Relaxed surfaces of LiBC (P63/mmc)

Miller indices refer to the conventional cell with roughly a = 2.7 Å, c = 7.0 Å. A slab's termination, or an adsorbate's site, needn't be the most stable one. Unless it was free, the lattice is the bulk crystal's, which may come from another functional.

A (11-20) slab (16 B, 16 C and 16 Li atoms), relaxed in r2SCAN+rVV10:
48
Lattice="4.7439 0 0 0 6.9718 0 0 0 25.0155" pbc="T T F"
Li 4.535 3.241 6.899
Li 3.637 6.749 7.031
C 3.1 1.786 7.075
B 1.777 1.643 7.513
Li 2.442 3.598 8.331
C 4.012 5.089 8.291
B 3.866 1.742 8.456
C 0.694 1.755 8.495
B 0.604 5.207 8.707
C 1.657 5.235 9.724
B 3.218 5.247 9.683
Li 4.716 0.125 9.755
B 1.549 1.782 9.847
C 3.115 1.803 9.846
Li 4.698 3.4 9.798
Li 2.375 0.043 11.078
B 0.818 5.262 11.097
C 3.991 5.284 11.069
C 0.748 1.787 11.209
B 3.911 1.793 11.204
Li 2.357 3.509 11.152
C 1.623 5.274 12.444
B 3.198 5.277 12.441
Li 0.005 0.04 12.491
Li 4.739 3.526 12.524
B 1.546 1.791 12.574
C 3.121 1.788 12.571
B 0.833 5.279 13.811
C 3.996 5.273 13.806
Li 2.387 0.023 13.863
C 0.753 1.798 13.947
B 3.926 1.776 13.918
Li 2.368 3.529 13.937
C 1.629 5.289 15.17
B 3.195 5.268 15.168
Li 0.046 6.886 15.217
C 3.087 1.749 15.292
B 1.526 1.761 15.332
Li 0.028 3.61 15.261
B 4.139 1.721 16.308
C 4.05 5.241 16.521
B 0.877 5.228 16.559
Li 2.302 0.112 16.685
C 0.732 1.604 16.725
B 2.967 5.129 17.502
C 1.644 5.272 17.941
Li 1.107 3.263 17.985
Li 0.209 6.727 18.116

A (11-20) slab (16 B, 16 C and 16 Li atoms), relaxed in r2SCAN+rVV10:
48
Lattice="4.7439 0 0 0 6.9718 0 0 0 23.6461" pbc="T T F"
Li 2.372 0 6.672
Li 2.372 3.486 6.672
C 0.882 1.743 7.004
C 3.862 5.229 7.004
B 4.269 1.743 7.339
B 0.475 5.229 7.339
Li 0 0 8.446
B 1.638 1.743 8.366
C 3.215 1.743 8.392
Li 0 3.486 8.446
C 1.529 5.229 8.392
B 3.106 5.229 8.366
Li 2.372 0 9.741
Li 2.372 3.486 9.741
C 0.851 1.743 9.769
B 4.023 1.743 9.785
B 0.72 5.229 9.785
C 3.893 5.229 9.769
Li 0 0 11.149
B 1.633 1.743 11.137
C 3.211 1.743 11.138
Li 0 3.486 11.149
C 1.533 5.229 11.138
B 3.111 5.229 11.137
Li 2.372 0 12.497
C 0.839 1.743 12.508
B 4.005 1.743 12.509
Li 2.372 3.486 12.497
B 0.739 5.229 12.509
C 3.905 5.229 12.508
Li 0 0 13.905
B 1.652 1.743 13.861
C 3.223 1.743 13.877
Li 0 3.486 13.905
C 1.521 5.229 13.877
B 3.092 5.229 13.861
Li 2.372 0 15.2
Li 2.372 3.486 15.2
C 0.843 1.743 15.255
B 4.01 1.743 15.28
B 0.734 5.229 15.28
C 3.901 5.229 15.255
B 1.897 1.743 16.307
B 2.847 5.229 16.307
C 3.254 1.743 16.642
C 1.49 5.229 16.642
Li 0 0 16.974
Li 0 3.486 16.974

A (11-20) slab (24 B, 24 C and 24 Li atoms), relaxed in r2SCAN+rVV10 with the first 30 atoms held:
72
Lattice="4.7439 0 0 0 6.9718 0 0 0 30.4933" pbc="T T F"
Li 0 0 12.508
B 1.581 1.743 12.508
C 3.163 1.743 12.508
Li 0 3.486 12.508
C 1.581 5.229 12.508
B 3.163 5.229 12.508
Li 2.372 0 13.877
C 0.791 1.743 13.877
B 3.953 1.743 13.877
Li 2.372 3.486 13.877
B 0.791 5.229 13.877
C 3.953 5.229 13.877
Li 0 0 15.247
B 1.581 1.743 15.247
C 3.163 1.743 15.247
Li 0 3.486 15.247
C 1.581 5.229 15.247
B 3.163 5.229 15.247
Li 2.372 0 16.616
C 0.791 1.743 16.616
B 3.953 1.743 16.616
Li 2.372 3.486 16.616
B 0.791 5.229 16.616
C 3.953 5.229 16.616
Li 0 0 17.986
B 1.581 1.743 17.986
C 3.163 1.743 17.986
Li 0 3.486 17.986
C 1.581 5.229 17.986
B 3.163 5.229 17.986
Li 4.553 3.24 6.875
C 3.13 1.776 7.023
Li 3.63 6.72 7.031
B 1.804 1.634 7.452
Li 2.452 3.564 8.336
C 3.996 5.078 8.336
C 0.723 1.735 8.438
B 3.897 1.719 8.402
B 0.589 5.179 8.752
Li 4.723 0.103 9.732
B 3.199 5.211 9.734
B 1.581 1.744 9.79
C 3.146 1.766 9.791
Li 4.715 3.355 9.783
C 1.636 5.198 9.775
Li 2.379 0.014 11.077
C 0.781 1.742 11.149
B 3.943 1.748 11.149
Li 2.37 3.464 11.138
C 3.963 5.238 11.124
B 0.79 5.222 11.15
B 3.954 1.736 19.343
B 0.801 5.234 19.345
C 3.963 5.228 19.344
C 0.781 1.752 19.369
Li 2.365 3.499 19.416
Li 2.374 6.95 19.355
C 3.107 1.712 20.718
B 3.163 5.23 20.703
C 1.598 5.252 20.702
Li 0.029 6.841 20.71
B 1.545 1.725 20.759
Li 0.021 3.589 20.761
B 4.155 1.693 21.741
B 0.847 5.205 22.091
C 4.02 5.221 22.055
Li 2.292 0.079 22.158
C 0.748 1.592 22.158
B 2.94 5.12 23.041
Li 1.114 3.234 23.462
C 1.614 5.261 23.471
Li 0.191 6.726 23.618
